Relaxed structures from a DFT study of the gas-phase ligand exchange SiF4 + SiH3N(CH3)2 → SiF3N(CH3)2 + SiH3F

They can include metastable forms and fragments. Learned potentials proposed many of the starting structures.

A free molecule (2 C, 3 F, 6 H, 1 N and 1 Si atoms, singlet), relaxed in ωB97X-D3(BJ):
13
pbc="F F F"
C 1.046 -0.295 1.026
H 1.87 0.439 1.076
H 0.569 -0.334 2.015
H 1.482 -1.287 0.81
N 0.082 0.098 0.009
C 0.631 0.206 -1.335
H 1.045 -0.757 -1.683
H -0.144 0.526 -2.045
H 1.441 0.956 -1.359
Si -1.567 0.104 0.295
F -1.862 0.525 1.792
F -2.303 -1.288 0.093
F -2.291 1.106 -0.694
